Relaxed structures: Fm-3m Pd(100) on I-42d ZnSnP2(110)

12 cells of Pd(100) on 2 of ZnSnP2(110), with [010] along [1-10]; the film is strained by +2.2% and −3.5% in the plane and +1.4% along its normal. The learned potential PET-MAD placed the film on the substrate, for up to three pairs of terminations. DFT then relaxed up to 6 Å on each side of the interface, with the rest of the substrate held and the rest of the film rigid, and the same atoms of each slab alone.

The interface (P48Pd72Sn24Zn24), relaxed in r2SCAN+rVV10:
168
Lattice="4.5909 6.5062 0 -9.2205 6.5062 0 0 0 48" pbc="T T F"
P 1.235 3.892 7.141
P -1.08 10.398 7.141
P -1.019 0.788 7.205
P -3.334 7.294 7.205
Zn -0.829 3.083 7.799
Sn -5.507 6.217 7.765
Sn 1.399 6.217 7.765
Zn -3.144 9.589 7.799
Zn 2.241 3.29 9.237
Zn -0.074 9.797 9.237
P -2.381 3.985 9.292
P -4.696 10.491 9.292
Sn -9.19 6.495 9.352
Sn -2.284 6.495 9.352
P -6.864 7.426 9.462
P 0.041 7.426 9.462
P -5.707 4.122 11.251
P 1.199 4.122 11.251
Sn -1.162 3.244 11.368
Zn -5.755 6.502 11.377
Zn 1.151 6.502 11.377
Sn -3.476 9.75 11.368
P -3.501 7.238 11.45
P 3.405 7.238 11.45
P -6.97 7.248 13.264
P -0.065 7.248 13.264
Zn 0 0 13.351
Sn -4.61 3.253 13.351
Sn 2.296 3.253 13.351
P -2.26 4.138 13.438
Zn -2.315 6.506 13.351
P -4.575 10.644 13.438
P -1.102 0.884 15.254
Zn -1.157 3.253 15.341
Sn -5.768 6.506 15.341
Sn 1.138 6.506 15.341
P -3.417 7.391 15.254
Zn -3.472 9.759 15.341
P 1.093 3.995 15.428
P -1.222 10.502 15.428
P -2.36 3.995 17.245
P -4.675 10.502 17.245
Sn 0 0 17.332
Zn -4.61 3.253 17.332
Zn 2.296 3.253 17.332
Sn -2.315 6.506 17.332
P -6.87 7.391 17.419
P 0.036 7.391 17.419
P -5.713 4.138 19.236
P 1.193 4.138 19.236
Sn -1.157 3.253 19.323
Zn -5.768 6.506 19.323
Zn 1.138 6.506 19.323
Sn -3.472 9.759 19.323
P -3.518 7.248 19.41
P 3.388 7.248 19.41
P -6.97 7.248 21.227
P -0.065 7.248 21.227
Zn 0 0 21.313
Sn -4.61 3.253 21.313
Sn 2.296 3.253 21.313
Zn -2.315 6.506 21.313
P -2.26 4.138 21.401
P -4.575 10.644 21.401
P -1.102 0.884 23.217
P -3.417 7.391 23.217
Zn -1.157 3.253 23.304
Sn -5.768 6.506 23.304
Sn 1.138 6.506 23.304
Zn -3.472 9.759 23.304
P 1.093 3.995 23.391
P -1.222 10.502 23.391
P -2.406 3.962 25.153
P -4.739 10.477 25.206
Zn 2.227 3.266 25.311
Sn -2.333 6.462 25.283
Zn -0.038 9.719 25.252
Sn -4.622 12.994 25.286
P -6.865 7.41 25.42
P 0.022 7.356 25.43
P 1.011 4.113 27.145
P -1.215 10.555 27.1
Zn -5.897 6.385 27.324
P 3.401 7.24 27.342
Sn -3.577 9.677 27.302
Sn -1.475 3.355 27.439
Zn 1.159 6.515 27.369
P -3.487 7.144 27.422
Sn -4.167 4.051 29.035
Sn 1.604 2.842 29.219
Zn -1.944 7.361 29.243
Zn 3.964 6.063 29.267
P -6.929 6.35 29.596
P 0.934 7.703 29.649
P -4.621 9.691 29.698
P -1.269 4.637 29.869
Pd -5.872 8.004 30.845
Pd 0.636 0.984 30.924
Pd 2.941 4.275 30.935
Pd -0.611 8.983 30.894
Pd -3.574 11.31 30.91
Pd -2.491 3.021 31.023
Pd -5.518 5.234 31.001
Pd -2.922 5.777 30.98
Pd -3.224 8.524 31.048
Pd -0.208 6.296 31.069
Pd 2.498 6.889 31.104
Pd 0.216 3.63 31.216
Pd -4.046 4.167 33.029
Pd 4.07 5.815 33.029
Pd -7.068 6.352 32.997
Pd -4.416 6.891 33.007
Pd -1.754 7.439 33.047
Pd -7.418 9.038 33.047
Pd -4.778 9.626 33.015
Pd -2.09 10.136 32.997
Pd -0.919 1.971 33.071
Pd -1.376 4.717 33.09
Pd 1.399 5.25 33.075
Pd 0.929 7.973 33.074
Pd 0.615 0.911 35.026
Pd -2.486 3.084 35.039
Pd 0.219 3.62 35.017
Pd 2.913 4.172 35.027
Pd -5.561 5.256 35.011
Pd -2.898 5.81 35.027
Pd -0.196 6.334 35.035
Pd 2.506 6.88 35.032
Pd -5.924 7.96 35.032
Pd -3.264 8.521 35.017
Pd -0.593 9.059 35.026
Pd -3.628 11.22 35.019
Pd -0.942 2.001 36.995
Pd 1.742 2.543 36.995
Pd -4.016 4.17 36.995
Pd -1.331 4.712 36.995
Pd 1.353 5.254 36.995
Pd 4.038 5.796 36.995
Pd -7.089 6.338 36.995
Pd -4.405 6.88 36.995
Pd -1.72 7.423 36.995
Pd 0.964 7.965 36.995
Pd -4.794 9.591 36.995
Pd -2.109 10.134 36.995
Pd 0.59 0.91 38.956
Pd -2.484 3.079 38.956
Pd 0.201 3.621 38.956
Pd 2.885 4.163 38.956
Pd -5.557 5.248 38.956
Pd -2.873 5.79 38.956
Pd -0.188 6.332 38.956
Pd 2.496 6.874 38.956
Pd -5.946 7.958 38.956
Pd -3.262 8.501 38.956
Pd -0.577 9.043 38.956
Pd -3.651 11.212 38.956
Pd -0.947 1.995 40.906
Pd 1.737 2.537 40.906
Pd -4.021 4.164 40.906
Pd -1.336 4.706 40.906
Pd 1.348 5.248 40.906
Pd 4.032 5.79 40.906
Pd -7.094 6.333 40.906
Pd -4.41 6.875 40.906
Pd -1.725 7.417 40.906
Pd 0.959 7.959 40.906
Pd -4.799 9.586 40.906
Pd -2.114 10.128 40.906

The strained slab of Fm-3m Pd(100) alone (Pd72), relaxed in r2SCAN+rVV10:
72
Lattice="4.5909 6.5062 0 -9.2205 6.5062 0 0 0 23.04" pbc="T T F"
Pd 0.522 0.909 6.607
Pd -2.551 3.078 6.606
Pd 0.133 3.62 6.607
Pd 2.817 4.163 6.607
Pd -5.626 5.248 6.606
Pd -2.941 5.789 6.607
Pd -0.256 6.331 6.606
Pd 2.428 6.873 6.606
Pd -6.015 7.959 6.607
Pd -3.33 8.5 6.607
Pd -0.645 9.043 6.606
Pd -3.719 11.21 6.606
Pd -1.015 1.993 8.567
Pd 1.669 2.536 8.568
Pd -4.089 4.162 8.566
Pd -1.404 4.705 8.566
Pd 1.28 5.248 8.567
Pd 3.964 5.789 8.567
Pd -7.163 6.331 8.567
Pd -4.478 6.873 8.567
Pd -1.793 7.415 8.567
Pd 0.891 7.958 8.566
Pd -4.867 9.585 8.567
Pd -2.182 10.126 8.567
Pd 0.521 0.909 10.531
Pd -2.552 3.078 10.531
Pd 0.132 3.62 10.531
Pd 2.817 4.162 10.531
Pd -5.625 5.246 10.531
Pd -2.941 5.788 10.53
Pd -0.257 6.331 10.531
Pd 2.428 6.873 10.531
Pd -6.014 7.957 10.531
Pd -3.33 8.499 10.531
Pd -0.645 9.042 10.531
Pd -3.719 11.21 10.531
Pd -1.016 1.993 12.496
Pd 1.669 2.535 12.496
Pd -4.089 4.161 12.496
Pd -1.405 4.704 12.496
Pd 1.28 5.246 12.496
Pd 3.964 5.788 12.496
Pd -7.163 6.33 12.496
Pd -4.478 6.872 12.496
Pd -1.794 7.414 12.496
Pd 0.891 7.957 12.496
Pd -4.867 9.583 12.496
Pd -2.183 10.125 12.496
Pd 0.516 0.902 14.457
Pd -2.557 3.071 14.457
Pd 0.127 3.613 14.457
Pd 2.812 4.155 14.457
Pd -5.631 5.239 14.457
Pd -2.946 5.781 14.457
Pd -0.262 6.324 14.457
Pd 2.423 6.866 14.457
Pd -6.02 7.95 14.457
Pd -3.335 8.492 14.457
Pd -0.651 9.034 14.457
Pd -3.724 11.203 14.457
Pd -1.021 1.987 16.407
Pd 1.664 2.529 16.407
Pd -4.094 4.156 16.407
Pd -1.41 4.698 16.407
Pd 1.275 5.24 16.407
Pd 3.959 5.782 16.407
Pd -7.168 6.324 16.407
Pd -4.483 6.867 16.407
Pd -1.799 7.409 16.407
Pd 0.885 7.951 16.407
Pd -4.872 9.578 16.407
Pd -2.188 10.12 16.407
